Relaxed structures from a DFT study of Zr(NMe2)4 adsorbed on bare Cu(111)

They can include metastable forms and reference structures, such as a clean host or a free molecule. Learned potentials proposed many of the starting structures, and made any amorphous part.

A slab (C8Cu108H24N4Zr), relaxed in r2SCAN+rVV10 with the first 54 atoms held:
145
Lattice="13.0813 0 0 -6.5407 11.3288 0 0 0 30" pbc="T T F"
Cu 2.907 0 5
Cu 7.267 0 5
Cu 11.628 0 5
Cu 0.727 1.259 5
Cu 5.087 1.259 5
Cu 9.448 1.259 5
Cu -1.454 2.518 5
Cu 2.907 2.518 5
Cu 7.267 2.518 5
Cu 0.727 3.776 5
Cu 5.087 3.776 5
Cu 9.448 3.776 5
Cu -1.454 5.035 5
Cu 2.907 5.035 5
Cu 7.267 5.035 5
Cu -3.634 6.294 5
Cu 0.727 6.294 5
Cu 5.087 6.294 5
Cu -1.454 7.553 5
Cu 2.907 7.553 5
Cu 7.267 7.553 5
Cu -3.634 8.811 5
Cu 0.727 8.811 5
Cu 5.087 8.811 5
Cu -5.814 10.07 5
Cu -1.454 10.07 5
Cu 2.907 10.07 5
Cu 1.454 0 7.056
Cu 5.814 0 7.056
Cu 10.174 0 7.056
Cu -0.727 1.259 7.056
Cu 3.634 1.259 7.056
Cu 7.994 1.259 7.056
Cu 1.454 2.518 7.056
Cu 5.814 2.518 7.056
Cu 10.174 2.518 7.056
Cu -0.727 3.776 7.056
Cu 3.634 3.776 7.056
Cu 7.994 3.776 7.056
Cu -2.907 5.035 7.056
Cu 1.454 5.035 7.056
Cu 5.814 5.035 7.056
Cu -0.727 6.294 7.056
Cu 3.634 6.294 7.056
Cu 7.994 6.294 7.056
Cu -2.907 7.553 7.056
Cu 1.454 7.553 7.056
Cu 5.814 7.553 7.056
Cu -5.087 8.811 7.056
Cu -0.727 8.811 7.056
Cu 3.634 8.811 7.056
Cu -2.907 10.07 7.056
Cu 1.454 10.07 7.056
Cu 5.814 10.07 7.056
Cu 6.532 1.241 9.09
Cu 2.177 1.25 9.086
Cu 10.902 1.27 9.128
Cu -0.034 2.501 9.132
Cu 4.356 2.505 9.094
Cu 8.723 2.516 9.097
Cu 2.167 3.764 9.087
Cu 6.535 3.763 9.093
Cu -0.033 5.026 9.131
Cu 4.356 5.021 9.094
Cu 8.722 5.009 9.096
Cu -2.178 6.259 9.127
Cu 2.178 6.277 9.086
Cu 6.533 6.283 9.091
Cu -0.007 7.542 9.084
Cu 4.352 7.537 9.091
Cu 8.715 7.538 9.088
Cu -2.194 8.804 9.082
Cu 2.171 8.793 9.09
Cu 6.532 8.798 9.093
Cu -4.369 10.063 9.091
Cu -0.009 10.058 9.093
Cu 4.345 10.052 9.082
Cu -2.188 11.318 9.094
Cu 2.173 11.316 9.087
Cu 6.532 11.315 9.085
Cu -2.156 3.764 9.263
Cu 0.745 1.212 11.092
Cu 5.071 1.241 11.136
Cu 9.404 1.233 11.101
Cu 2.901 2.5 11.126
Cu 7.234 2.489 11.112
Cu 0.726 3.761 11.1
Cu 5.069 3.756 11.136
Cu 2.901 5.015 11.128
Cu 7.232 5.022 11.112
Cu 0.745 6.305 11.092
Cu 5.068 6.274 11.134
Cu 9.403 6.28 11.099
Cu 2.905 7.54 11.134
Cu 7.248 7.537 11.133
Cu -1.459 7.585 11.083
Cu -3.652 8.798 11.12
Cu 0.722 8.808 11.131
Cu 5.075 8.777 11.13
Cu 2.889 10.046 11.119
Cu 7.263 10.038 11.131
Cu -1.465 10.066 11.134
Cu -3.637 11.305 11.136
Cu 0.708 11.307 11.136
Cu 5.083 11.262 11.081
Cu 9.404 3.757 11.2
Cu 11.616 2.439 11.421
Cu -1.459 5.085 11.425
H 10.218 0.514 13.533
H 0.695 1.255 13.466
N 11.772 1.96 13.515
N -1.315 5.579 13.511
H 0.448 6.753 13.51
H 7.281 2.229 13.627
H 6.817 4.676 13.577
H -3.193 6.56 13.631
H -1.821 7.648 13.568
H 5.302 11.169 13.594
H 0.723 5.024 13.711
H 0.538 2.979 13.776
C 11.216 0.675 13.945
C 0.078 2.009 13.984
Zr 10.687 3.773 13.953
C 0.047 5.839 13.976
H 8.085 5.809 14.049
C -2.161 6.684 13.975
N 8.646 3.776 14.112
H 8.797 1.683 14.343
C 7.667 4.826 14.266
C 8.05 2.482 14.376
H 11.169 0.622 15.043
H 0.134 1.801 15.06
H 0.067 5.989 15.063
H -2.148 6.749 15.073
H 7.257 4.838 15.287
H 7.575 2.456 15.368
H 0.032 3.893 15.932
N -2.081 3.804 16.011
H 8.977 3.775 16.59
C -0.783 3.869 16.656
C 9.969 3.806 17.034
H -0.616 3.004 17.315
H -0.695 4.769 17.283
H 10.074 2.943 17.709
H 10.035 4.708 17.66

A slab (C8Cu108H24N4Zr), relaxed in r2SCAN+rVV10 with the first 54 atoms held:
145
Lattice="13.0813 0 0 -6.5407 11.3288 0 0 0 30" pbc="T T F"
Cu 2.907 0 5
Cu 7.267 0 5
Cu 11.628 0 5
Cu 0.727 1.259 5
Cu 5.087 1.259 5
Cu 9.448 1.259 5
Cu -1.454 2.518 5
Cu 2.907 2.518 5
Cu 7.267 2.518 5
Cu 0.727 3.776 5
Cu 5.087 3.776 5
Cu 9.448 3.776 5
Cu -1.454 5.035 5
Cu 2.907 5.035 5
Cu 7.267 5.035 5
Cu -3.634 6.294 5
Cu 0.727 6.294 5
Cu 5.087 6.294 5
Cu -1.454 7.553 5
Cu 2.907 7.553 5
Cu 7.267 7.553 5
Cu -3.634 8.811 5
Cu 0.727 8.811 5
Cu 5.087 8.811 5
Cu -5.814 10.07 5
Cu -1.454 10.07 5
Cu 2.907 10.07 5
Cu 1.454 0 7.056
Cu 5.814 0 7.056
Cu 10.174 0 7.056
Cu -0.727 1.259 7.056
Cu 3.634 1.259 7.056
Cu 7.994 1.259 7.056
Cu 1.454 2.518 7.056
Cu 5.814 2.518 7.056
Cu 10.174 2.518 7.056
Cu -0.727 3.776 7.056
Cu 3.634 3.776 7.056
Cu 7.994 3.776 7.056
Cu -2.907 5.035 7.056
Cu 1.454 5.035 7.056
Cu 5.814 5.035 7.056
Cu -0.727 6.294 7.056
Cu 3.634 6.294 7.056
Cu 7.994 6.294 7.056
Cu -2.907 7.553 7.056
Cu 1.454 7.553 7.056
Cu 5.814 7.553 7.056
Cu -5.087 8.811 7.056
Cu -0.727 8.811 7.056
Cu 3.634 8.811 7.056
Cu -2.907 10.07 7.056
Cu 1.454 10.07 7.056
Cu 5.814 10.07 7.056
Cu 6.531 1.239 9.086
Cu 10.892 1.248 9.086
Cu 2.173 1.25 9.094
Cu -0.006 2.509 9.084
Cu 4.355 2.503 9.096
Cu 8.724 2.529 9.13
Cu 2.177 3.765 9.092
Cu 6.539 3.764 9.087
Cu 10.872 3.767 9.146
Cu -0.018 5.022 9.097
Cu 4.356 5.021 9.092
Cu -2.209 6.277 9.146
Cu 2.177 6.279 9.092
Cu 6.54 6.277 9.087
Cu -0.006 7.536 9.084
Cu 4.355 7.54 9.096
Cu 8.724 7.515 9.13
Cu -2.188 8.797 9.087
Cu 2.171 8.793 9.094
Cu 6.532 8.803 9.086
Cu -4.374 10.063 9.083
Cu -0.009 10.051 9.088
Cu 4.349 10.056 9.092
Cu -2.19 11.315 9.093
Cu 2.165 11.309 9.082
Cu 6.532 11.322 9.088
Cu 8.749 5.022 9.226
Cu 0.722 1.234 11.132
Cu 5.066 1.234 11.136
Cu 9.434 1.19 11.082
Cu -1.435 2.482 11.099
Cu 2.898 2.498 11.137
Cu 7.221 2.481 11.094
Cu 0.729 3.749 11.112
Cu 5.06 3.756 11.133
Cu 2.895 5.015 11.135
Cu 7.219 5.012 11.115
Cu 0.729 6.284 11.11
Cu 5.059 6.274 11.129
Cu 2.897 7.532 11.136
Cu -1.438 7.551 11.104
Cu 7.218 7.551 11.092
Cu -3.645 8.842 11.085
Cu 0.72 8.797 11.134
Cu 5.064 8.797 11.137
Cu 2.892 10.037 11.133
Cu -1.457 10.061 11.125
Cu 7.249 10.06 11.127
Cu -3.646 11.324 11.133
Cu 0.71 11.3 11.128
Cu 5.083 11.298 11.12
Cu -1.457 5.019 11.175
Cu 9.435 3.694 11.415
Cu -3.651 6.338 11.416
H 11.107 2.038 13.538
H 7.481 2.161 13.505
N 9.33 3.198 13.505
N -3.817 6.816 13.513
H 7.326 7.679 13.466
H 9.627 1.094 13.591
H 1.028 3.891 13.57
H 0.918 6.369 13.579
H -2.155 8.135 13.575
H -3.716 8.938 13.595
H 7.342 5.938 13.731
H 7.34 3.898 13.757
C 10.094 2.027 13.946
Zr -2.697 5.025 13.944
C 7.959 3.029 13.988
C 7.873 6.863 13.967
C -3.172 8.053 13.963
N -0.653 5.054 14.106
H -0.343 2.966 14.188
H -0.534 7.16 14.193
C 0.201 3.904 14.303
C 0.095 6.276 14.309
H 10.143 1.984 15.045
H 7.819 7.048 15.047
H 7.947 2.85 15.071
H -3.152 8.102 15.062
H 0.656 3.919 15.305
H 0.543 6.301 15.314
H 7.966 4.972 15.921
N 10.08 5.014 16.004
H -0.979 5.04 16.583
C 8.779 4.986 16.646
C -1.972 5.019 17.027
H 8.668 4.096 17.285
H 8.634 5.863 17.294
H -2.042 4.126 17.666
H -2.072 5.892 17.689

A slab (C8Cu108H24N4Zr), relaxed in r2SCAN+rVV10 with the first 54 atoms held:
145
Lattice="13.0813 0 0 -6.5407 11.3288 0 0 0 30" pbc="T T F"
Cu 2.907 0 5
Cu 7.267 0 5
Cu 11.628 0 5
Cu 0.727 1.259 5
Cu 5.087 1.259 5
Cu 9.448 1.259 5
Cu -1.454 2.518 5
Cu 2.907 2.518 5
Cu 7.267 2.518 5
Cu 0.727 3.776 5
Cu 5.087 3.776 5
Cu 9.448 3.776 5
Cu -1.454 5.035 5
Cu 2.907 5.035 5
Cu 7.267 5.035 5
Cu -3.634 6.294 5
Cu 0.727 6.294 5
Cu 5.087 6.294 5
Cu -1.454 7.553 5
Cu 2.907 7.553 5
Cu 7.267 7.553 5
Cu -3.634 8.811 5
Cu 0.727 8.811 5
Cu 5.087 8.811 5
Cu -5.814 10.07 5
Cu -1.454 10.07 5
Cu 2.907 10.07 5
Cu 1.454 0 7.056
Cu 5.814 0 7.056
Cu 10.174 0 7.056
Cu -0.727 1.259 7.056
Cu 3.634 1.259 7.056
Cu 7.994 1.259 7.056
Cu 1.454 2.518 7.056
Cu 5.814 2.518 7.056
Cu 10.174 2.518 7.056
Cu -0.727 3.776 7.056
Cu 3.634 3.776 7.056
Cu 7.994 3.776 7.056
Cu -2.907 5.035 7.056
Cu 1.454 5.035 7.056
Cu 5.814 5.035 7.056
Cu -0.727 6.294 7.056
Cu 3.634 6.294 7.056
Cu 7.994 6.294 7.056
Cu -2.907 7.553 7.056
Cu 1.454 7.553 7.056
Cu 5.814 7.553 7.056
Cu -5.087 8.811 7.056
Cu -0.727 8.811 7.056
Cu 3.634 8.811 7.056
Cu -2.907 10.07 7.056
Cu 1.454 10.07 7.056
Cu 5.814 10.07 7.056
Cu 2.172 1.245 9.085
Cu 6.533 1.248 9.093
Cu 10.893 1.246 9.086
Cu 0 2.527 9.128
Cu 4.357 2.509 9.087
Cu 8.713 2.501 9.091
Cu -2.179 3.775 9.096
Cu 2.145 3.759 9.132
Cu 6.536 3.764 9.095
Cu 4.347 5.022 9.088
Cu 8.715 5.021 9.094
Cu -2.18 6.269 9.096
Cu 2.148 6.284 9.132
Cu 6.536 6.279 9.094
Cu 0.003 7.517 9.127
Cu 4.358 7.535 9.086
Cu 8.713 7.542 9.091
Cu -2.187 8.797 9.088
Cu 2.173 8.8 9.085
Cu 6.532 8.795 9.092
Cu -4.37 10.056 9.093
Cu -0.014 10.062 9.083
Cu 4.351 10.051 9.09
Cu -2.189 11.321 9.091
Cu 2.171 11.317 9.093
Cu 6.525 11.31 9.081
Cu 0.024 5.022 9.261
Cu 0.721 1.19 11.08
Cu 5.084 1.235 11.135
Cu 9.428 1.237 11.136
Cu 2.924 2.47 11.095
Cu 7.25 2.5 11.136
Cu 11.58 2.493 11.099
Cu 9.413 3.749 11.116
Cu 5.081 3.758 11.128
Cu 2.906 5.014 11.101
Cu 7.249 5.015 11.137
Cu 5.081 6.273 11.127
Cu 9.412 6.282 11.112
Cu -1.496 7.54 11.101
Cu 7.248 7.532 11.135
Cu 2.926 7.564 11.092
Cu -3.653 8.796 11.133
Cu 0.723 8.843 11.084
Cu 5.085 8.798 11.135
Cu 7.255 10.036 11.131
Cu -1.472 10.056 11.119
Cu 2.902 10.066 11.132
Cu -3.639 11.296 11.132
Cu 0.715 11.325 11.133
Cu 5.068 11.304 11.117
Cu -1.498 5.017 11.198
Cu 0.712 3.694 11.422
Cu 0.721 6.34 11.421
H -0.89 1.951 13.535
H 2.723 2.24 13.472
N 0.831 3.196 13.515
N 0.886 6.817 13.505
H 2.779 7.774 13.495
H 0.634 1.081 13.582
H 9.245 3.739 13.63
H 9.139 6.218 13.57
H -0.844 8.044 13.578
H 0.672 8.931 13.597
H 2.846 6.029 13.724
H 2.792 3.976 13.765
C 0.123 1.986 13.944
C 2.213 3.075 13.981
Zr -0.222 5.027 13.952
C 2.269 6.922 13.973
C 0.178 8.017 13.963
N -2.264 5.063 14.126
H -2.547 7.156 14.104
H 10.669 2.966 14.331
C -3.099 6.234 14.284
C 10.048 3.862 14.377
H 0.076 1.931 15.042
H 2.247 2.871 15.059
H 2.302 7.086 15.058
H 0.156 8.059 15.063
H -3.53 6.278 15.295
H 9.575 3.899 15.369
H 2.211 4.974 15.916
N 0.098 5.039 16.01
C 1.402 5.005 16.645
H -1.92 5.128 16.602
C -0.924 5.093 17.039
H 1.508 4.123 17.296
H 1.562 5.89 17.279
H -0.871 4.215 17.702
H -0.799 5.98 17.678

A slab (C8Cu108H24N4Zr), relaxed in r2SCAN+rVV10 with the first 54 atoms held:
145
Lattice="13.0813 0 0 -6.5407 11.3288 0 0 0 30" pbc="T T F"
Cu 2.907 0 5
Cu 7.267 0 5
Cu 11.628 0 5
Cu 0.727 1.259 5
Cu 5.087 1.259 5
Cu 9.448 1.259 5
Cu -1.454 2.518 5
Cu 2.907 2.518 5
Cu 7.267 2.518 5
Cu 0.727 3.776 5
Cu 5.087 3.776 5
Cu 9.448 3.776 5
Cu -1.454 5.035 5
Cu 2.907 5.035 5
Cu 7.267 5.035 5
Cu -3.634 6.294 5
Cu 0.727 6.294 5
Cu 5.087 6.294 5
Cu -1.454 7.553 5
Cu 2.907 7.553 5
Cu 7.267 7.553 5
Cu -3.634 8.811 5
Cu 0.727 8.811 5
Cu 5.087 8.811 5
Cu -5.814 10.07 5
Cu -1.454 10.07 5
Cu 2.907 10.07 5
Cu 1.454 0 7.056
Cu 5.814 0 7.056
Cu 10.174 0 7.056
Cu -0.727 1.259 7.056
Cu 3.634 1.259 7.056
Cu 7.994 1.259 7.056
Cu 1.454 2.518 7.056
Cu 5.814 2.518 7.056
Cu 10.174 2.518 7.056
Cu -0.727 3.776 7.056
Cu 3.634 3.776 7.056
Cu 7.994 3.776 7.056
Cu -2.907 5.035 7.056
Cu 1.454 5.035 7.056
Cu 5.814 5.035 7.056
Cu -0.727 6.294 7.056
Cu 3.634 6.294 7.056
Cu 7.994 6.294 7.056
Cu -2.907 7.553 7.056
Cu 1.454 7.553 7.056
Cu 5.814 7.553 7.056
Cu -5.087 8.811 7.056
Cu -0.727 8.811 7.056
Cu 3.634 8.811 7.056
Cu -2.907 10.07 7.056
Cu 1.454 10.07 7.056
Cu 5.814 10.07 7.056
Cu 2.175 1.243 9.093
Cu 6.536 1.242 9.094
Cu 10.907 1.226 9.101
Cu -0.003 2.507 9.083
Cu 4.355 2.504 9.095
Cu 8.722 2.534 9.107
Cu 2.182 3.763 9.094
Cu 6.532 3.766 9.094
Cu 10.869 3.764 9.126
Cu -0.005 5.02 9.088
Cu 4.353 5.026 9.098
Cu -2.191 6.284 9.092
Cu 2.173 6.276 9.096
Cu 6.537 6.281 9.096
Cu -0.01 7.536 9.095
Cu 4.353 7.542 9.094
Cu 8.711 7.538 9.096
Cu -2.192 8.799 9.098
Cu 2.173 8.79 9.089
Cu 6.532 8.799 9.095
Cu -4.372 10.058 9.096
Cu -0.01 10.053 9.104
Cu 4.365 10.081 9.144
Cu -2.188 11.313 9.095
Cu 2.164 11.303 9.062
Cu 6.505 11.317 9.15
Cu 8.727 4.998 9.152
Cu 9.406 1.218 11.025
Cu 5.069 1.235 11.13
Cu 0.741 1.254 11.116
Cu -1.438 2.496 11.079
Cu 2.905 2.502 11.141
Cu 7.238 2.501 11.109
Cu 0.728 3.763 11.12
Cu 5.073 3.758 11.135
Cu -1.444 5.045 11.099
Cu 2.899 5.016 11.143
Cu 7.246 5.017 11.13
Cu 0.725 6.278 11.139
Cu 5.075 6.273 11.142
Cu 9.441 6.28 11.129
Cu -1.465 7.542 11.137
Cu 2.896 7.53 11.132
Cu 7.259 7.531 11.137
Cu -3.645 8.793 11.145
Cu 0.709 8.782 11.133
Cu 5.083 8.779 11.123
Cu 2.867 10.034 11.107
Cu 7.255 10.043 11.128
Cu -1.465 10.053 11.14
Cu -3.642 11.305 11.134
Cu 0.723 11.312 11.141
Cu 11.567 0.018 11.423
Cu 9.46 3.696 11.42
N 11.476 0.138 13.504
N 9.683 3.599 13.497
H -1.802 5.016 13.46
H -1.289 3.345 13.645
H 5.975 1.26 13.677
H 0.038 1.464 13.7
H 7.695 4.304 13.726
H 3.577 9.848 13.683
H -6.068 11.082 13.687
Zr 9.694 1.409 13.843
H 5.262 9.386 13.807
H 0.013 10.224 13.789
C -2.075 4.058 13.933
H 8.936 5.529 13.946
C 12.8 0.473 14.037
N 7.892 0.484 14.121
C 8.693 4.475 14.135
C 4.544 10.173 14.081
H 7.157 2.463 14.175
H 1.661 9.725 14.162
C 6.824 1.437 14.357
C 0.898 10.467 14.395
H -2.049 4.203 15.019
H 12.799 0.448 15.133
H 8.672 4.315 15.224
H 4.488 10.229 15.178
H 6.452 1.383 15.391
H 0.614 10.354 15.453
H -1.078 2.398 15.812
N 10.057 1.558 15.894
H 8.238 0.696 16.523
C 11.254 2.08 16.533
C 9.151 1.113 16.939
H 11.717 1.319 17.179
H 11.019 2.941 17.176
H 9.622 0.344 17.568
H 8.877 1.944 17.607

A slab (C8Cu108H24N4Zr), relaxed in rev-vdW-DF2 with the first 54 atoms held:
145
Lattice="13.2553 0 0 -6.6277 11.4794 0 0 0 30.399" pbc="T T F"
Cu 2.946 0 5.066
Cu 7.364 0 5.066
Cu 11.783 0 5.066
Cu 0.737 1.276 5.066
Cu 5.155 1.276 5.066
Cu 9.574 1.276 5.066
Cu -1.473 2.551 5.066
Cu 2.946 2.551 5.066
Cu 7.364 2.551 5.066
Cu 0.737 3.826 5.066
Cu 5.155 3.826 5.066
Cu 9.574 3.826 5.066
Cu -1.473 5.102 5.066
Cu 2.946 5.102 5.066
Cu 7.364 5.102 5.066
Cu -3.682 6.378 5.066
Cu 0.737 6.378 5.066
Cu 5.155 6.378 5.066
Cu -1.473 7.654 5.066
Cu 2.946 7.654 5.066
Cu 7.364 7.654 5.066
Cu -3.682 8.928 5.066
Cu 0.737 8.928 5.066
Cu 5.155 8.928 5.066
Cu -5.891 10.204 5.066
Cu -1.473 10.204 5.066
Cu 2.946 10.204 5.066
Cu 1.473 0 7.15
Cu 5.891 0 7.15
Cu 10.309 0 7.15
Cu -0.737 1.276 7.15
Cu 3.682 1.276 7.15
Cu 8.1 1.276 7.15
Cu 1.473 2.551 7.15
Cu 5.891 2.551 7.15
Cu 10.309 2.551 7.15
Cu -0.737 3.826 7.15
Cu 3.682 3.826 7.15
Cu 8.1 3.826 7.15
Cu -2.946 5.102 7.15
Cu 1.473 5.102 7.15
Cu 5.891 5.102 7.15
Cu -0.737 6.378 7.15
Cu 3.682 6.378 7.15
Cu 8.1 6.378 7.15
Cu -2.946 7.654 7.15
Cu 1.473 7.654 7.15
Cu 5.891 7.654 7.15
Cu -5.155 8.928 7.15
Cu -0.737 8.928 7.15
Cu 3.682 8.928 7.15
Cu -2.946 10.204 7.15
Cu 1.473 10.204 7.15
Cu 5.891 10.204 7.15
Cu 2.204 1.263 9.203
Cu 6.617 1.254 9.208
Cu 11.046 1.286 9.249
Cu -0.038 2.531 9.249
Cu 4.411 2.535 9.214
Cu 8.839 2.547 9.217
Cu 2.192 3.811 9.207
Cu 6.618 3.809 9.209
Cu -0.039 5.088 9.25
Cu 4.41 5.084 9.215
Cu 8.838 5.068 9.216
Cu -2.21 6.334 9.247
Cu 2.204 6.356 9.205
Cu 6.617 6.362 9.209
Cu -0.009 7.638 9.2
Cu 4.407 7.632 9.213
Cu 8.828 7.633 9.206
Cu -2.227 8.917 9.2
Cu 2.197 8.907 9.211
Cu 6.616 8.91 9.213
Cu -4.431 10.192 9.21
Cu -0.011 10.187 9.212
Cu 4.4 10.181 9.199
Cu -2.22 11.464 9.213
Cu 2.2 11.463 9.206
Cu 6.617 11.461 9.2
Cu -2.184 3.809 9.4
Cu 0.748 1.221 11.231
Cu 9.528 1.244 11.249
Cu 0.723 3.804 11.248
Cu 0.745 6.38 11.235
Cu 9.523 6.355 11.246
Cu -1.481 7.675 11.223
Cu 5.145 11.406 11.223
Cu 5.132 1.251 11.285
Cu 2.932 2.527 11.276
Cu 7.324 2.518 11.254
Cu 5.131 3.8 11.287
Cu 2.931 5.075 11.28
Cu 7.325 5.081 11.258
Cu 5.131 6.349 11.287
Cu 2.936 7.631 11.286
Cu 7.339 7.629 11.284
Cu -3.705 8.906 11.267
Cu 0.726 8.915 11.283
Cu 5.137 8.888 11.282
Cu -1.49 10.191 11.283
Cu 2.924 10.174 11.271
Cu 7.353 10.165 11.281
Cu -3.691 11.448 11.285
Cu 0.713 11.451 11.283
Cu 9.528 3.797 11.364
Cu 11.768 2.463 11.604
Cu -1.495 5.142 11.609
H 0.604 1.08 13.654
N 11.936 1.995 13.729
N -1.385 5.628 13.735
H 0.5 6.62 13.692
H -3.136 6.845 13.749
H 10.229 0.718 13.79
H 7.146 2.507 13.773
H 7.146 5.006 13.786
H -1.617 7.75 13.785
H 5.151 11.345 13.781
H 0.633 2.832 13.928
H 0.598 4.871 13.965
C 11.26 0.765 14.17
C 0.079 1.913 14.168
Zr 10.82 3.79 14.162
C 0.002 5.767 14.197
C -2.115 6.832 14.158
N 8.771 3.753 14.332
H 8.575 1.64 14.374
C 7.977 2.551 14.51
C 7.957 4.936 14.543
H 8.549 5.859 14.471
H 11.249 0.702 15.277
H 0.141 1.719 15.255
H 0.037 5.959 15.285
H -2.159 6.894 15.265
H 7.523 2.521 15.522
H 7.476 4.913 15.542
H -0.01 3.829 16.143
N -2.135 3.787 16.23
H 9.087 3.739 16.815
C -0.829 3.807 16.873
C 10.089 3.758 17.257
H -0.682 2.914 17.514
H -0.716 4.694 17.529
H 10.196 2.866 17.908
H 10.158 4.645 17.92

A slab (C8Cu108H24N4Zr), relaxed in vdW-DF2 with the first 54 atoms held:
145
Lattice="13.7917 0 0 -6.8958 11.9439 0 0 0 31.629" pbc="T T F"
Cu 3.065 0 5.271
Cu 7.662 0 5.271
Cu 12.259 0 5.271
Cu 0.766 1.327 5.271
Cu 5.363 1.327 5.271
Cu 9.961 1.327 5.271
Cu -1.533 2.655 5.271
Cu 3.065 2.655 5.271
Cu 7.662 2.655 5.271
Cu 0.767 3.981 5.271
Cu 5.363 3.981 5.271
Cu 9.961 3.981 5.271
Cu -1.533 5.308 5.271
Cu 3.065 5.308 5.271
Cu 7.662 5.308 5.271
Cu -3.831 6.636 5.271
Cu 0.766 6.636 5.271
Cu 5.363 6.636 5.271
Cu -1.533 7.963 5.271
Cu 3.065 7.963 5.271
Cu 7.662 7.963 5.271
Cu -3.831 9.289 5.271
Cu 0.767 9.289 5.271
Cu 5.363 9.289 5.271
Cu -6.13 10.617 5.271
Cu -1.533 10.617 5.271
Cu 3.065 10.617 5.271
Cu 1.533 0 7.439
Cu 6.13 0 7.439
Cu 10.726 0 7.439
Cu -0.766 1.327 7.439
Cu 3.831 1.327 7.439
Cu 8.428 1.327 7.439
Cu 1.533 2.655 7.439
Cu 6.13 2.655 7.439
Cu 10.726 2.655 7.439
Cu -0.766 3.981 7.439
Cu 3.831 3.981 7.439
Cu 8.428 3.981 7.439
Cu -3.065 5.308 7.439
Cu 1.533 5.308 7.439
Cu 6.13 5.308 7.439
Cu -0.767 6.636 7.439
Cu 3.831 6.636 7.439
Cu 8.428 6.636 7.439
Cu -3.065 7.963 7.439
Cu 1.533 7.963 7.439
Cu 6.13 7.963 7.439
Cu -5.363 9.289 7.439
Cu -0.767 9.289 7.439
Cu 3.831 9.289 7.439
Cu -3.065 10.617 7.439
Cu 1.533 10.617 7.439
Cu 6.13 10.617 7.439
Cu 2.286 1.303 9.575
Cu 6.88 1.296 9.582
Cu 11.494 1.328 9.634
Cu -0.047 2.625 9.628
Cu 4.584 2.626 9.585
Cu 9.188 2.636 9.591
Cu 2.279 3.952 9.579
Cu 6.879 3.954 9.579
Cu -0.031 5.278 9.591
Cu 4.58 5.281 9.587
Cu 9.187 5.27 9.587
Cu -2.313 6.593 9.588
Cu 2.283 6.605 9.584
Cu 6.879 6.61 9.582
Cu -0.016 7.934 9.58
Cu 4.58 7.934 9.587
Cu 9.179 7.932 9.583
Cu -2.318 9.264 9.581
Cu 2.281 9.259 9.586
Cu 6.879 9.262 9.586
Cu -4.614 10.59 9.585
Cu -0.017 10.589 9.586
Cu 4.575 10.588 9.575
Cu -2.316 11.916 9.586
Cu 2.286 11.917 9.578
Cu 6.879 11.915 9.573
Cu 11.493 3.922 9.675
Cu 0.758 1.265 11.693
Cu 5.335 1.285 11.749
Cu 9.921 1.283 11.711
Cu 3.041 2.614 11.738
Cu 7.625 2.611 11.719
Cu 5.333 3.939 11.746
Cu 0.749 3.953 11.711
Cu 3.043 5.267 11.749
Cu 7.623 5.274 11.719
Cu 0.745 6.601 11.727
Cu 5.334 6.595 11.749
Cu 9.93 6.597 11.727
Cu -1.558 7.936 11.715
Cu 7.637 7.922 11.748
Cu -3.86 9.248 11.744
Cu 5.338 9.239 11.748
Cu 0.743 9.251 11.747
Cu -1.557 10.579 11.747
Cu 3.038 10.575 11.739
Cu 7.641 10.567 11.746
Cu -3.849 11.898 11.748
Cu 0.738 11.899 11.746
Cu 5.348 11.876 11.696
Cu 9.935 3.945 11.798
Cu -1.566 5.27 11.798
Cu 3.039 7.923 11.751
Cu 12.233 2.613 12.256
H 12.315 0.205 14.443
H 0.565 1.453 14.441
H 7.697 2.812 14.355
H 0.403 6.67 14.429
H -1.729 7.943 14.434
N 12.407 2.348 14.451
H 0.571 3.211 14.527
H 7.644 5.326 14.463
H 10.75 1 14.57
C 11.791 1.06 14.889
C 0.048 2.319 14.873
H 9.035 1.949 15.113
N 9.227 4.069 15.145
H -3.188 7.211 15.094
C 8.415 2.843 15.189
N -1.47 5.956 15.156
C -2.108 7.281 15.228
Zr 11.316 4.124 15.263
H 0.487 5.122 15.272
C 8.363 5.253 15.293
C -0.009 6.094 15.271
H 8.948 6.173 15.295
H 11.841 0.955 15.982
H 0.131 2.25 15.967
H 7.838 2.783 16.124
H 7.791 5.209 16.23
H 0.267 6.618 16.198
H -1.907 7.766 16.194
N 11.596 3.635 17.29
H 9.852 2.431 17.466
H -0.379 4.702 17.562
C 10.66 2.822 18.085
C -1.094 4.115 18.138
H 11.172 1.967 18.55
H -0.55 3.276 18.597
H 10.207 3.412 18.896
H -1.466 4.749 18.958
